Relaxed crystal structures

Fe(SeO4)F (C2/c), relaxed in r2SCAN:
{"group": "C2/c", "cell": {"a": 7.584, "b": 7.303, "c": 7.499, "beta": 120.1}, "sites": [["Fe", "4a", 0, 0, 0], ["Se", "4e", 0, 0.388, 0.25], ["O", "8f", 0.0183, 0.263, 0.4418], ["O", "8f", 0.1983, 0.4763, 0.839], ["F", "4e", 0, 0.9307, 0.25]]}

CaFeOSe (Cmc21), relaxed in r2SCAN:
{"group": "Cmc2_1", "cell": {"a": 3.907, "b": 13.05, "c": 5.897}, "sites": [["Ca", "4a", 0, 0.3319, 0.418], ["Fe", "4a", 0, 0.0428, 0.2782], ["Se", "4a", 0, 0.6531, 0.4211], ["O", "4a", 0, 0.0748, -0.0361]]}

NaFeOSe (Pna21), relaxed in r2SCAN:
{"group": "Pna2_1", "cell": {"a": 7.199, "b": 7.43, "c": 5.809}, "sites": [["Na", "4a", 0.1475, 0.6537, 0.887], ["Fe", "4a", 0.0398, 0.1006, -0.0104], ["O", "4a", 0.0353, 0.0862, 0.3062], ["Se", "4a", 0.1418, 0.641, 0.3795]]}

Ag2Fe2SeS3 (P21), relaxed in r2SCAN:
{"group": "P2_1", "cell": {"a": 7.916, "b": 6.519, "c": 6.704, "beta": 90.8}, "sites": [["Ag", "2a", 0.6418, 0, 0.1007], ["Ag", "2a", 0.8794, 0.0139, 0.5824], ["Fe", "2a", 0.1182, 0.0094, 0.0787], ["Fe", "2a", 0.3754, 0.0084, 0.5617], ["S", "2a", 0.1026, 0.3529, 0.0676], ["S", "2a", 0.3931, 0.3514, 0.553], ["S", "2a", 0.858, 0.4003, 0.6042], ["Se", "2a", 0.6397, 0.4019, 0.1004]]}

Na2Fe2SeS3 (P21), relaxed in r2SCAN:
{"group": "P2_1", "cell": {"a": 8.866, "b": 6.359, "c": 6.791, "beta": 90.94}, "sites": [["Na", "2a", 0.6258, 0, 0.0755], ["Na", "2a", 0.8814, 0.0351, 0.5688], ["Fe", "2a", 0.1205, 0.0633, 0.0718], ["Fe", "2a", 0.3741, 0.062, 0.5549], ["S", "2a", 0.088, 0.4091, 0.0424], ["S", "2a", 0.4109, 0.4079, 0.5313], ["S", "2a", 0.8383, 0.4742, 0.612], ["Se", "2a", 0.6641, 0.4643, 0.1107]]}
